Relaxed point defects in BaHfSe3 (Pnma)

Each is one defect in a periodic cell, named by the atoms that it adds and removes. Nearby atoms may have rearranged, and its site needn't be the most stable one. Unless it was free, the lattice is the bulk crystal's, which may come from another functional.

Hf in place of one Se atom (Ba12Hf13Se35, charge +3, atomic moments summing to 1.8 μB), loosely relaxed in r2SCAN:
60
Lattice="9.155 4.0216 0 0 12.0647 0 0 -4.0216 15.0065" pbc="T T T"
Se 2.968 2.982 0.03
Se 2.964 11.099 0.031
Se 6.107 5.03 0.068
Se 6.122 9.043 0.08
Se 6.122 13.073 0.083
Hf 1.365 1.007 0.82
Hf 1.448 5.031 0.938
Hf 1.439 9.034 0.912
Se 8.89 7.033 1.597
Se 8.878 11.056 1.585
Se 8.888 15.092 1.59
Ba 5.188 3.051 2.571
Ba 5.109 7.034 2.62
Ba 5.152 11.031 2.56
Se 2.566 5.008 3.224
Se 2.547 9.045 3.198
Se 2.578 1.016 3.483
Se 7.173 5.047 4.337
Se 7.112 9.093 4.346
Se 7.05 13.031 4.328
Ba 0.409 3.127 4.838
Ba 0.551 7.034 4.825
Ba 0.415 10.938 4.818
Se 4.47 3.255 5.913
Se 4.233 10.664 5.86
Hf 3.317 0.951 6.041
Se 4.404 7.024 6.007
Hf 6.308 1.16 6.719
Hf 6.165 5.139 6.655
Hf 6.121 8.948 6.669
Se 1.517 5.109 7.413
Se 1.461 8.889 7.453
Se 7.735 7.034 7.633
Se 7.727 3.124 7.651
Se 7.481 11.085 7.654
Hf 3.136 3.369 8.41
Hf 3.052 7.01 8.444
Hf 3.095 10.648 8.381
Se 4.371 0.983 8.612
Se 4.871 5.119 9.131
Se 4.858 8.931 9.128
Ba 8.558 9.069 10.212
Ba 8.614 13.061 10.221
Ba 8.469 5.038 10.285
Se 1.962 -0.953 10.587
Se 1.973 2.971 10.597
Se 2.003 7.018 10.745
Se 6.51 2.966 11.838
Se 6.518 11.097 11.831
Se 6.515 7.057 11.866
Ba 3.923 1 12.472
Ba 3.96 5.018 12.476
Ba 3.962 9.061 12.461
Se 0.204 -3.014 13.492
Se 0.197 0.988 13.482
Se 0.198 5.04 13.468
Hf 7.668 7.045 14.14
Hf 7.6 11.04 14.139
Hf 7.598 3.039 14.153
Se 2.96 3.01 14.974

Hf in place of one Se atom (Ba12Hf13Se35, charge +1, atomic moments summing to 0.6 μB), relaxed in r2SCAN:
60
Lattice="9.155 4.0216 0 0 12.0647 0 0 -4.0216 15.0065" pbc="T T T"
Se 2.988 2.991 0.003
Se 2.985 11.093 0.01
Se 6.107 5.036 0.071
Se 6.124 9.036 0.085
Se 6.126 13.08 0.089
Hf 1.427 1.008 0.901
Hf 1.464 5.021 0.933
Hf 1.453 9.04 0.9
Se 8.909 7.03 1.602
Se 8.9 11.055 1.572
Se 8.906 15.096 1.59
Ba 5.204 3.056 2.598
Ba 5.167 11.026 2.6
Ba 5.134 7.034 2.653
Se 2.568 5.022 3.219
Se 2.541 9.011 3.183
Se 2.621 1.02 3.414
Se 7.077 13.055 4.325
Se 7.182 5.056 4.351
Se 7.12 9.07 4.364
Ba 0.478 -1.089 4.87
Ba 0.457 3.087 4.911
Ba 0.514 7.022 4.895
Se 4.112 10.586 5.841
Se 4.444 3.282 5.911
Se 4.365 7.011 5.988
Hf 3.373 0.921 6.097
Hf 6.276 1.255 6.71
Hf 6.133 5.101 6.692
Hf 6.062 8.921 6.696
Se 1.493 5.085 7.408
Se 1.401 8.873 7.466
Se 7.708 7.051 7.644
Se 7.397 11.11 7.619
Se 7.767 3.179 7.651
Hf 3.062 10.623 8.346
Hf 3.153 3.36 8.378
Hf 3.053 6.994 8.414
Se 4.375 0.963 8.637
Se 4.877 5.126 9.145
Se 4.855 8.934 9.131
Ba 8.55 9.083 10.145
Ba 8.498 5.058 10.239
Ba 8.609 13.062 10.188
Se 1.94 -0.965 10.598
Se 1.971 2.999 10.604
Se 1.985 7.017 10.745
Se 6.529 2.977 11.842
Se 6.52 11.092 11.84
Se 6.518 7.063 11.864
Ba 3.917 1.004 12.4
Ba 3.956 5.021 12.433
Ba 3.936 9.061 12.424
Se 0.223 -3.015 13.521
Se 0.198 0.995 13.483
Se 0.19 5.037 13.469
Hf 7.655 7.046 14.142
Hf 7.618 11.06 14.141
Hf 7.623 3.03 14.151
Se 2.967 3.007 14.958

Hf in place of one Se atom (Ba12Hf13Se35, charge +5, atomic moments summing to 0.7 μB), loosely relaxed in r2SCAN:
60
Lattice="9.155 4.0216 0 0 12.0647 0 0 -4.0216 15.0065" pbc="T T T"
Se 6.149 13.059 0.047
Se 6.2 5.031 0.077
Se 6.221 9.049 0.09
Hf 1.402 0.594 0.674
Hf 1.391 5.443 0.684
Hf 1.549 9.039 0.959
Se 8.9 11.16 1.64
Se 8.917 14.973 1.631
Se 8.919 7.019 1.679
Hf 2.161 2.995 2.254
Ba 5.724 3.015 2.567
Ba 5.294 7.092 2.671
Ba 5.295 11.015 2.656
Se 2.63 9.063 3.248
Se 2.67 0.83 3.287
Se 2.691 5.173 3.262
Se 7.208 9.076 4.433
Se 7.109 5.023 4.507
Se 7.137 13.047 4.476
Ba 0.539 -1.045 5.049
Ba 0.62 7.077 4.99
Ba 0.349 3.014 5.262
Se 4.374 7.039 6.012
Se 4.399 11.075 6.021
Hf 5.974 9.06 6.655
Hf 6.259 12.788 6.843
Hf 6.191 5.292 6.869
Se 1.622 1.034 7.477
Se 1.661 4.977 7.457
Se 1.578 9.061 7.512
Se 7.414 3.017 7.567
Se 7.705 10.942 7.691
Se 7.595 7.136 7.789
Hf 3.098 7.076 8.476
Hf 3.103 11.038 8.483
Hf 2.954 3.002 8.643
Se 4.778 1.076 9.032
Se 4.763 4.947 9.062
Se 4.813 9.055 9.122
Ba 8.596 4.983 10.158
Ba 8.657 13.091 10.156
Ba 8.636 9.062 10.254
Se 2.043 -0.982 10.774
Se 2.035 7.022 10.757
Se 1.957 2.995 10.877
Se 6.616 3.003 11.835
Se 6.62 7.007 11.814
Se 6.601 11.085 11.802
Ba 4.08 1.011 12.423
Ba 4.08 5.032 12.408
Ba 4.053 9.026 12.376
Se 0.252 -3.014 13.436
Se 0.259 0.985 13.447
Se 0.257 5.025 13.486
Hf 7.62 3.021 14.119
Hf 7.671 7.089 14.091
Hf 7.684 10.996 14.058
Se 3.062 -1.018 14.985
Se 3.128 3.107 14.97
Se 3.139 6.933 14.982

Hf in place of one Ba atom (Ba11Hf13Se36, charge +2), relaxed in r2SCAN:
60
Lattice="9.155 4.0216 0 0 12.0647 0 0 -4.0216 15.0065" pbc="T T T"
Se 6.099 4.959 0.117
Se 6.121 9.026 0.074
Se 6.05 13.133 0.089
Hf 1.436 0.919 0.822
Hf 1.469 9.071 0.806
Hf 1.42 5.015 0.998
Se 8.952 7.007 1.531
Se 8.933 11.073 1.538
Se 8.973 15.055 1.555
Ba 5.239 7.021 2.641
Ba 5.135 11.044 2.621
Ba 5.228 3.016 2.661
Se 2.609 1.051 3.077
Se 2.606 8.973 3.078
Se 2.61 5.026 3.184
Se 7.206 5.014 4.341
Se 7.184 9.057 4.338
Se 7.192 13.049 4.325
Ba 0.647 -1.023 4.884
Ba 0.6 3.002 4.926
Ba 0.608 7.036 4.961
Se 4.363 11.065 5.94
Se 4.376 3.004 5.955
Se 4.367 7.036 5.961
Hf 6.072 5.043 6.626
Hf 6.088 9.035 6.641
Hf 6.135 0.989 6.66
Se 1.587 1 7.514
Se 7.631 3.009 7.536
Se 1.605 4.979 7.547
Se 1.605 9.088 7.529
Se 7.603 7.045 7.571
Se 7.632 11.044 7.576
Hf 3.203 2.96 8.333
Hf 3.214 11.099 8.323
Hf 3.115 7.043 8.441
Se 4.858 1.001 9.081
Se 4.831 4.995 9.089
Se 4.823 9.068 9.096
Ba 8.353 5.004 10.056
Ba 8.604 13.081 10.143
Ba 8.599 9.049 10.166
Se 2.047 7.031 10.743
Se 2.074 -0.82 10.833
Se 2.077 2.846 10.843
Se 6.559 2.912 11.828
Se 6.611 11.106 11.791
Se 6.545 7.067 11.852
Ba 4.087 4.936 12.384
Ba 4.053 9.16 12.363
Hf 2.367 1.003 12.678
Se 0.182 -3.014 13.431
Se 0.146 5.006 13.438
Se 9.152 5.024 13.434
Hf 7.495 2.856 14.149
Hf 7.637 11.085 14.053
Hf 7.51 7.176 14.193
Se 2.945 -0.778 14.675
Se 2.946 2.81 14.686
Se 3.001 7.022 14.877
